Relaxed structures: SrSbO2Cl

In SrSbO2Cl, a fraction x of the Sr atoms was replaced by Ba. Every composition used one cell of 10 atoms with 2 of these sites, and the atoms and the lattice relaxed.

SrSbO2Cl (Cmcm), relaxed in GAM (VASP):
{"group": "Cmcm", "cell": {"a": 5.744, "b": 12.693, "c": 5.502}, "sites": [["Cl", "4c", 0, 0.2418, 0.25], ["O", "8e", 0.2235, 0.5, 0], ["Sb", "4c", 0, 0.4277, 0.75], ["Sr", "4c", 0, 0.1186, 0.75]]}

SrSbO2Cl (Cmcm), relaxed in r2SCAN+D3(BJ)-ATM (our DFT code):
{"group": "Cmcm", "cell": {"a": 5.652, "b": 12.032, "c": 5.446}, "sites": [["Cl", "4c", 0, 0.2437, 0.25], ["O", "8e", 0.225, 0.5, 0], ["Sb", "4c", 0, 0.4239, 0.75], ["Sr", "4c", 0, 0.1223, 0.75]]}

BaSrSb2O4Cl2 (Amm2), relaxed in PBEsol (our DFT code):
{"group": "Amm2", "cell": {"a": 5.483, "b": 5.708, "c": 12.4}, "sites": [["Ba", "2b", 0.5, 0, 0.1287], ["Cl", "2a", 0, 0, 0.253], ["Cl", "2b", 0.5, 0, 0.7621], ["O", "8f", 0.2481, 0.2243, 0.496], ["Sb", "2a", 0, 0, 0.57], ["Sb", "2b", 0.5, 0, 0.4223], ["Sr", "2a", 0, 0, 0.8799]]}

BaSrSb2O4Cl2 (Amm2), relaxed in GAM (VASP):
{"group": "Amm2", "cell": {"a": 5.545, "b": 5.828, "c": 13.146}, "sites": [["Ba", "2b", 0.5, 0, 0.1271], ["Cl", "2a", 0, 0, 0.2503], ["Cl", "2b", 0.5, 0, 0.7629], ["O", "8f", 0.2482, 0.2202, 0.4961], ["Sb", "2a", 0, 0, 0.5648], ["Sb", "2b", 0.5, 0, 0.4273], ["Sr", "2a", 0, 0, 0.8834]]}

BaSrSb2O4Cl2 (Amm2), relaxed in r2SCAN+D3(BJ)-ATM (our DFT code):
{"group": "Amm2", "cell": {"a": 5.486, "b": 5.737, "c": 12.518}, "sites": [["Ba", "2b", 0.5, 0, 0.1294], ["Cl", "2a", 0, 0, 0.2537], ["Cl", "2b", 0.5, 0, 0.7624], ["O", "8f", 0.248, 0.2215, 0.4958], ["Sb", "2a", 0, 0, 0.5683], ["Sb", "2b", 0.5, 0, 0.4237], ["Sr", "2a", 0, 0, 0.8792]]}

BaSbO2Cl (Cmcm), relaxed in r2SCAN (our DFT code):
{"group": "Cmcm", "cell": {"a": 5.88, "b": 12.926, "c": 5.543}, "sites": [["Ba", "4c", 0, 0.1278, 0.75], ["Cl", "4c", 0, 0.2482, 0.25], ["O", "8e", 0.2163, 0.5, 0], ["Sb", "4c", 0, 0.4311, 0.75]]}

BaSbO2Cl (Cmcm), relaxed in GAM (VASP):
{"group": "Cmcm", "cell": {"a": 5.94, "b": 13.442, "c": 5.59}, "sites": [["Ba", "4c", 0, 0.1255, 0.75], ["Cl", "4c", 0, 0.246, 0.25], ["O", "8e", 0.2159, 0.5, 0], ["Sb", "4c", 0, 0.4338, 0.75]]}

BaSbO2Cl (Cmcm), relaxed in r2SCAN+D3(BJ)-ATM (our DFT code):
{"group": "Cmcm", "cell": {"a": 5.861, "b": 12.787, "c": 5.533}, "sites": [["Ba", "4c", 0, 0.1285, 0.75], ["Cl", "4c", 0, 0.2482, 0.25], ["O", "8e", 0.2166, 0.5, 0], ["Sb", "4c", 0, 0.4303, 0.75]]}
